Relaxed structures: Pnnm Bi2O2S(110) on P63/mmc GaSe(0001)

1 cell of Bi2O2S(110) on 4 of GaSe(0001), with [001] along [11-20]; the film is strained by +3.9% and −2.0% in the plane and −0.3% along its normal. The learned potential PET-MAD placed the film on the substrate, for up to three pairs of terminations. DFT then relaxed up to 6 Å on each side of the interface, with the rest of the substrate held and the rest of the film rigid, and the same atoms of each slab alone.

The interface (24 Bi, 24 Ga, 24 O, 12 S and 24 Se atoms), relaxed in r2SCAN+rVV10:
108
Lattice="3.7575 0 0 0 13.0163 0 0 0 60.48" pbc="T T F"
Se 3.757 2.173 7.915
Se 1.878 5.427 7.915
Se 3.757 8.681 7.915
Se 1.878 11.935 7.915
Ga 1.877 1.087 9.078
Ga 3.755 4.341 9.078
Ga 1.877 7.596 9.078
Ga 3.755 10.85 9.078
Ga 1.88 1.084 11.519
Ga 0.001 4.339 11.519
Ga 1.88 7.593 11.519
Ga 0.001 10.847 11.519
Se 0 2.169 12.68
Se 1.879 5.423 12.68
Se 0 8.678 12.68
Se 1.879 11.932 12.68
Se 1.879 1.085 15.94
Se 0 4.339 15.94
Se 1.879 7.593 15.94
Se 0 10.847 15.94
Ga 0 2.169 17.099
Ga 1.879 5.423 17.099
Ga 0 8.678 17.099
Ga 1.879 11.932 17.099
Ga 0 2.169 19.532
Ga 1.879 5.423 19.532
Ga 0 8.678 19.532
Ga 1.879 11.932 19.532
Se 1.879 1.085 20.692
Se 0 4.339 20.692
Se 1.879 7.593 20.692
Se 0 10.847 20.692
Se 0 2.169 23.951
Se 1.879 5.423 23.951
Se 0 8.678 23.951
Se 1.879 11.932 23.951
Ga 1.879 1.081 25.106
Ga 0 4.345 25.106
Ga 1.879 7.592 25.108
Ga 0 10.85 25.114
Ga 1.883 1.07 27.537
Ga 0.001 4.351 27.532
Ga 1.88 7.585 27.541
Ga 0.003 10.851 27.551
Se 0.004 2.172 28.67
Se 1.88 5.424 28.709
Se 0.001 8.669 28.694
Se 1.882 11.927 28.731
Bi 1.983 3.257 31.736
O 0.108 1.87 31.901
Bi 0.109 10.003 32.011
O 1.987 8.701 32.179
S 0.106 4.998 32.817
S 1.988 11.76 33.147
O 1.987 2.375 33.725
Bi 0.108 1.143 33.905
O 0.109 9.085 33.993
Bi 1.988 7.93 34.246
Bi 1.993 4.234 35.211
O 0.11 2.877 35.575
Bi 0.112 10.892 35.675
O 1.988 9.488 35.892
S 0.108 6.263 36.578
S 1.986 12.925 36.786
O 1.988 3.514 37.371
Bi 0.113 2.243 37.722
O 0.109 10.171 37.778
Bi 1.992 8.946 38.277
Bi 1.99 5.325 38.704
O 0.11 4.08 39.211
Bi 0.113 12.034 39.278
O 1.99 10.739 39.626
S 1.985 1.219 40.318
S 0.105 7.728 40.331
O 1.988 4.755 41.041
Bi 0.113 3.484 41.392
O 0.109 11.412 41.448
Bi 1.992 10.187 41.947
Bi 1.99 6.566 42.374
Bi 0.113 0.259 42.948
O 0.11 5.321 42.881
O 1.99 11.98 43.295
S 1.985 2.46 43.988
S 0.105 8.97 44.001
O 1.988 5.996 44.711
Bi 0.113 4.726 45.062
O 0.109 12.653 45.118
Bi 1.992 11.428 45.617
Bi 1.99 7.808 46.044
Bi 0.113 1.5 46.618
O 0.11 6.562 46.551
O 1.99 0.204 46.965
S 1.985 3.701 47.658
S 0.105 10.211 47.671
O 1.988 7.207 48.414
Bi 0.115 5.842 48.67
O 0.109 0.823 48.763
Bi 1.996 12.527 49.142
Bi 1.985 8.857 49.94
O 0.108 7.662 50.262
Bi 0.107 2.59 50.486
O 1.99 1.297 50.629
S 1.997 4.95 51.165
S 0.119 11.673 51.399
O 1.985 8.097 52.067
Bi 0.095 6.843 52.264
O 0.111 1.752 52.479
Bi 1.969 0.374 52.593

The strained slab of Pnnm Bi2O2S(110) alone (24 Bi, 24 O and 12 S atoms), relaxed in r2SCAN+rVV10:
60
Lattice="3.7575 0 0 0 13.0163 0 0 0 34.56" pbc="T T F"
Bi 1.991 3.359 6.834
O 0.114 1.984 6.965
Bi 0.11 9.96 7.153
O 1.992 8.671 7.341
S 0.113 5.059 7.987
S 1.993 11.748 8.248
O 1.994 2.42 8.792
Bi 0.114 1.193 8.958
O 0.114 9.081 9.141
Bi 1.992 7.921 9.409
Bi 2.001 4.245 10.338
O 0.115 2.868 10.678
Bi 0.118 10.908 10.801
O 1.993 9.502 11.026
S 0.113 6.263 11.708
S 1.992 12.938 11.899
O 1.994 3.514 12.491
Bi 0.119 2.244 12.842
O 0.115 10.171 12.899
Bi 1.998 8.946 13.398
Bi 1.996 5.325 13.824
O 0.116 4.08 14.331
Bi 0.119 12.034 14.399
O 1.996 10.739 14.746
S 1.991 1.219 15.438
S 0.111 7.729 15.452
O 1.994 4.755 16.161
Bi 0.119 3.485 16.512
O 0.115 11.412 16.569
Bi 1.998 10.188 17.068
Bi 1.996 6.567 17.494
O 0.116 5.321 18.001
Bi 0.119 0.259 18.069
O 1.996 11.98 18.416
S 1.991 2.46 19.108
S 0.111 8.97 19.122
O 1.994 5.997 19.831
Bi 0.119 4.726 20.182
O 0.115 12.653 20.239
Bi 1.998 11.429 20.738
Bi 1.996 7.808 21.164
Bi 0.119 1.5 21.739
O 0.116 6.562 21.671
O 1.996 0.205 22.086
S 1.991 3.702 22.779
S 0.111 10.211 22.792
O 1.994 7.207 23.534
Bi 0.121 5.843 23.79
O 0.115 0.823 23.884
Bi 2.002 12.527 24.262
Bi 1.991 8.858 25.06
O 0.114 7.662 25.383
Bi 0.113 2.59 25.606
O 1.996 1.297 25.75
S 2.003 4.95 26.285
S 0.125 11.673 26.52
O 1.991 8.098 27.187
Bi 0.101 6.843 27.384
O 0.117 1.752 27.599
Bi 1.975 0.375 27.713
